Relaxed surfaces of Se3InSb (P321)

Miller indices refer to the conventional cell with roughly a = 10.5 Å, c = 19.7 Å. A slab's termination, or an adsorbate's site, needn't be the most stable one. Unless it was free, the lattice is the bulk crystal's, which may come from another functional.

A (0001) slab (14 In, 14 Sb and 42 Se atoms), relaxed in r2SCAN+rVV10:
70
Lattice="10.5735 0 0 -5.2867 9.1569 0 0 0 30.9274" pbc="T T F"
Se 6.04 0.862 7.204
Se -0.753 2.18 7.209
Se 3.013 3.495 7.204
Se 6.807 4.8 7.204
Se 0 6.105 7.203
Se 3.775 7.415 7.209
Se -3.022 8.719 7.209
Sb 8.306 0.43 8.748
Sb 1.506 1.749 8.748
Sb 5.287 3.052 8.749
Sb -1.514 4.362 8.741
Sb 2.266 5.664 8.741
Sb 6.048 6.978 8.748
Sb -0.752 8.287 8.741
Se 0 0 10.623
Se 3.791 1.312 10.635
Se 7.542 2.627 10.635
Se 0.758 3.925 10.645
Se 4.528 5.218 10.635
Se -2.266 6.538 10.645
Se 1.508 7.851 10.645
In -0.738 2.196 12.432
In 3.754 7.42 12.432
In -3.016 8.698 12.432
In 6.025 0.878 12.456
In 3.034 3.5 12.456
In 6.8 4.779 12.456
In 0 6.105 12.466
Se 8.313 0.464 13.735
Se 1.532 1.726 13.735
Se 6.015 6.967 13.735
Se 5.287 3.052 13.794
Se -1.502 4.36 13.778
Se 2.262 5.676 13.778
Se -0.76 8.278 13.778
Se 4.527 0.879 17.15
Se 7.549 3.481 17.15
Se 3.785 4.797 17.15
Se 0 6.105 17.134
Se 0.728 2.19 17.192
Se -3.754 7.431 17.192
Se 3.026 8.693 17.192
In 2.271 0.459 18.496
In 9.041 1.737 18.496
In 5.287 3.052 18.461
In 1.514 4.378 18.472
In -2.252 5.657 18.472
In 4.549 6.961 18.496
In 0.739 8.279 18.472
Se 0 0 20.304
Se 6.795 1.306 20.282
Se 3.02 2.619 20.282
Se -0.759 3.939 20.292
Se 6.045 5.231 20.282
Se 2.255 6.53 20.292
Se -1.496 7.844 20.292
Sb 4.535 0.869 22.186
Sb 0.761 2.179 22.179
Sb 7.553 3.493 22.186
Sb 3.772 4.795 22.186
Sb 0 6.105 22.178
Sb -3.781 7.408 22.179
Sb 3.019 8.727 22.179
Se 2.264 0.438 23.718
Se 9.062 1.742 23.718
Se 5.287 3.052 23.725
Se 1.52 4.357 23.723
Se -2.273 5.662 23.723
Se 4.534 6.977 23.718
Se 0.753 8.295 23.723

A (0001) slab (14 In, 14 Sb and 42 Se atoms), relaxed in r2SCAN+rVV10:
70
Lattice="10.5735 0 0 -5.2867 9.1569 0 0 0 30.8411" pbc="T T F"
Se 4.538 0.872 7.195
Se 0.763 2.174 7.216
Se 7.55 3.495 7.195
Se 3.772 4.791 7.195
Se 0 6.105 7.183
Se -3.785 7.409 7.216
Se 3.023 8.73 7.216
In 2.281 0.43 8.522
In 9.061 1.761 8.522
In 5.287 3.052 8.501
In 1.506 4.369 8.514
In -2.256 5.668 8.514
In 4.518 6.966 8.522
In 0.75 8.276 8.514
Se 0 0 10.35
Se 6.804 1.313 10.339
Se 3.022 2.608 10.339
Se -0.776 3.928 10.316
Se 6.034 5.236 10.339
Se 2.273 6.521 10.316
Se -1.497 7.865 10.316
Sb 4.531 0.877 12.229
Sb 0.761 2.184 12.203
Sb 7.549 3.485 12.229
Sb 3.781 4.795 12.229
Sb -3.776 7.406 12.203
Sb 3.015 8.724 12.203
Sb 0 6.105 12.256
Se 2.257 0.469 13.743
Se 9.039 1.72 13.743
Se 4.564 6.968 13.743
Se 5.287 3.052 13.788
Se 1.495 4.369 13.781
Se -2.25 5.678 13.781
Se 0.756 8.267 13.781
Se 6.042 0.89 17.06
Se -0.723 2.189 17.098
Se 3.037 3.479 17.06
Se 6.781 4.788 17.06
Se 0 6.105 17.053
Se 3.752 7.437 17.098
Se -3.03 8.688 17.098
Sb 8.302 0.433 18.638
Sb 1.511 1.751 18.638
Sb 5.287 3.052 18.585
Sb -1.506 4.362 18.612
Sb 2.262 5.672 18.612
Sb 6.047 6.973 18.638
Sb -0.756 8.28 18.612
Se 0 0 20.491
Se 3.79 1.292 20.525
Se 7.56 2.636 20.525
Se 0.747 3.921 20.502
Se 4.51 5.229 20.525
Se -2.265 6.549 20.502
Se 1.517 7.844 20.502
In 6.037 0.881 22.328
In -0.768 2.19 22.319
In 3.031 3.489 22.328
In 6.792 4.788 22.328
In 0 6.105 22.34
In 3.774 7.396 22.319
In -3.006 8.727 22.319
Se 8.309 0.426 23.625
Se 1.501 1.748 23.625
Se -1.514 4.366 23.646
Se 2.263 5.662 23.646
Se 6.049 6.983 23.625
Se -0.748 8.285 23.646
Se 5.287 3.052 23.658
